Relaxed structures: monolayer SnS2 on HfSiS

The learned potential PET-MAD placed the sheet on the contact. DFT then relaxed the sheet and the contact's outer planes.

The sheet on a slab of the contact (Hf28S44Si28Sn8), relaxed in r2SCAN+rVV10:
108
Lattice="3.6552 0 0 0 25.324 0 0 0 34.3438" pbc="T T F"
S 1.828 1.809 6.965
S 1.828 5.427 6.965
S 1.828 9.044 6.965
S 1.828 12.662 6.965
S 1.828 16.28 6.965
S 1.828 19.897 6.965
S 1.828 23.515 6.965
Hf 0 0 7.918
Hf 0 3.618 7.918
Hf 0 7.235 7.918
Hf 0 10.853 7.918
Hf 0 14.471 7.918
Hf 0 18.089 7.918
Hf 0 21.706 7.918
Si 1.828 0 10.017
Si 0 1.809 10.017
Si 1.828 3.618 10.017
Si 0 5.427 10.017
Si 1.828 7.235 10.017
Si 0 9.044 10.017
Si 1.828 10.853 10.017
Si 0 12.662 10.017
Si 1.828 14.471 10.017
Si 0 16.28 10.017
Si 1.828 18.089 10.017
Si 0 19.897 10.017
Si 1.828 21.706 10.017
Si 0 23.515 10.017
Hf 1.828 1.809 12.148
Hf 1.828 5.427 12.148
Hf 1.828 9.044 12.148
Hf 1.828 12.662 12.148
Hf 1.828 16.28 12.148
Hf 1.828 19.897 12.148
Hf 1.828 23.515 12.148
S 0 0 12.993
S 0 3.618 12.993
S 0 7.235 12.993
S 0 10.853 12.993
S 0 14.471 12.993
S 0 18.089 12.993
S 0 21.706 12.993
S 1.828 1.809 14.882
S 1.828 5.427 14.882
S 1.828 9.044 14.882
S 1.828 12.662 14.882
S 1.828 16.28 14.882
S 1.828 19.897 14.882
S 1.828 23.515 14.882
Hf 0 0 15.728
Hf 0 3.618 15.728
Hf 0 7.235 15.728
Hf 0 10.853 15.728
Hf 0 14.471 15.728
Hf 0 18.089 15.728
Hf 0 21.706 15.728
Si 1.826 0.002 17.856
Si 3.654 1.81 17.859
Si 1.828 3.619 17.853
Si 0 5.427 17.857
Si 1.828 7.235 17.852
Si 3.654 9.044 17.857
Si 1.826 10.852 17.854
Si 0.001 12.661 17.86
Si 1.829 14.469 17.857
Si 0 16.279 17.863
Si 1.826 18.088 17.859
Si 0 19.898 17.864
Si 1.829 21.708 17.859
Si 0 23.516 17.862
Hf 1.824 1.812 19.96
Hf 1.83 5.427 19.959
Hf 1.824 9.042 19.96
Hf 1.83 12.658 19.962
Hf 1.826 16.276 19.965
Hf 1.827 19.898 19.964
Hf 1.829 23.518 19.962
S 3.638 0.014 20.894
S 0.006 3.627 20.877
S 0.002 7.236 20.871
S 3.642 10.844 20.883
S 0.019 14.458 20.899
S 3.634 18.084 20.905
S 0.021 21.714 20.904
S 0.94 5.508 23.768
S 2.692 8.791 23.818
S 2.693 2.24 23.915
S 0.915 12.005 24.035
S 0.918 24.378 24.169
S 2.711 15.129 24.281
S 0.908 18.202 24.418
S 2.71 21.272 24.373
Sn 0.898 7.65 25.237
Sn 2.73 4.451 25.256
Sn 2.722 10.835 25.416
Sn 0.893 1.271 25.457
Sn 0.897 13.992 25.68
Sn 2.727 23.44 25.722
Sn 2.724 17.141 25.874
Sn 0.895 20.291 25.89
S 2.739 6.584 26.686
S 0.889 3.471 26.771
S 0.885 9.692 26.804
S 2.731 0.332 27.007
S 2.732 12.828 27.053
S 0.891 16.014 27.285
S 0.891 22.468 27.253
S 2.729 19.242 27.367
